Relaxed structures from a DFT study of the reaction O-SiMe3* + BCl3 → O-BCl2* + SiMe3Cl (inhibitor's displacement; following O-H* + SiMe3(NMe2) → O-SiMe3* + HNMe2; the grafted Si is bonded to one O of the surface) on α-cristobalite SiO2(101) with 4.9 single silanols per nm²

They can include metastable forms and reference structures, such as a clean host or a free molecule. Learned potentials proposed many of the starting structures, and made any amorphous part.

A slab (BCl2H15O64Si32), relaxed in r2SCAN+rVV10 with the first 40 atoms held:
114
Lattice="12.8567 0 0 -2.0524 12.6918 0 0 0 25" pbc="T T F"
H 7.08 2.814 6
H 3.353 5.987 6
H -0.375 9.16 6
H 8.755 12.333 6
H 1.73 0.184 6.474
H 10.859 3.357 6.474
H 7.132 6.53 6.474
H 3.405 9.703 6.474
O 5.86 1.102 7.332
O 2.133 4.275 7.332
O 11.262 7.448 7.332
O 7.535 10.621 7.332
Si 6.589 2.542 7.355
Si 2.862 5.715 7.355
Si -0.866 8.888 7.355
Si 8.264 12.061 7.355
Si 2.254 0.294 7.843
O 9.266 0.518 7.774
Si 11.383 3.467 7.843
O 5.539 3.691 7.774
Si 7.656 6.64 7.843
O 1.812 6.864 7.774
Si 3.929 9.813 7.843
O 10.942 10.037 7.774
O 0 2.816 7.898
O 9.129 5.989 7.898
O 5.402 9.162 7.898
O 1.675 12.335 7.898
Si 5.232 0.017 8.345
O 2.383 1.84 8.29
Si 1.505 3.19 8.345
O 11.512 5.013 8.29
Si 10.634 6.363 8.345
O 7.785 8.186 8.29
Si 6.907 9.536 8.345
O 4.058 11.358 8.29
O 7.806 2.577 8.414
O 4.078 5.75 8.414
O 0.351 8.923 8.414
O 9.48 12.096 8.414
Si 1.648 8.064 8.849
Si 10.779 11.239 8.848
Si 9.105 1.719 8.852
O 10.408 2.673 8.863
Si 5.378 4.894 8.853
O 6.68 5.848 8.864
O 2.95 9.02 8.866
O -0.772 12.191 8.865
O 5.252 0.634 9.841
O 1.544 3.828 9.824
O 10.643 7.005 9.825
O 6.949 10.167 9.826
O 8.909 1.136 10.344
O 1.43 7.484 10.341
O 10.58 10.663 10.342
O 5.186 4.334 10.355
O 0.083 2.157 11.221
Si 4.622 0.405 11.304
Si 0.875 3.568 11.264
O 9.241 5.35 11.292
Si 10.011 6.773 11.292
O 5.467 8.532 11.254
Si 6.295 9.925 11.275
O 1.771 11.681 11.3
O -0.138 4.773 11.607
O 9.001 7.979 11.65
O 5.293 11.15 11.597
O 3.609 1.611 11.656
Si 9.417 1.348 11.868
Si 5.697 4.542 11.879
Si 1.95 7.647 11.864
Si 11.075 10.871 11.866
O 3.427 7.032 12.029
O 10.887 0.712 12.07
O 7.159 3.901 12.084
O -0.315 10.215 12.068
O 9.547 2.911 12.235
O -1.618 12.437 12.232
Si 12.424 1.104 12.344
O 5.811 6.102 12.28
O 2.07 9.216 12.265
Si 1.223 10.576 12.333
O 5.783 0.4 12.431
O 2.032 3.56 12.395
Si 8.699 4.28 12.388
O 11.206 6.791 12.381
Si 4.95 7.464 12.363
O 7.44 9.917 12.409
O 8.377 0.58 12.838
Si 3.384 2.767 12.772
O 4.651 3.764 12.84
Si -0.363 5.895 12.756
O 0.93 6.869 12.843
Si 8.787 9.105 12.804
O 10.038 10.129 12.842
Si 5.076 12.248 12.764
O -0.251 1.788 13.813
O 1.49 11.199 13.826
O 8.821 4.886 13.884
O 5.16 8.07 13.853
H 4.993 9.006 14.015
O 4.893 11.417 14.148
O 3.09 2.101 14.229
H 9.701 5.087 14.221
O -0.709 5.178 14.172
H 0.562 1.582 14.288
H -0.4 4.274 14.301
O 8.672 8.469 14.28
H 7.899 7.931 14.475
H 3.824 1.947 14.829
H 4.268 11.744 14.804
B 1.053 11.69 14.973
Cl -0.633 11.715 15.443
Cl 2.256 12.326 16.127
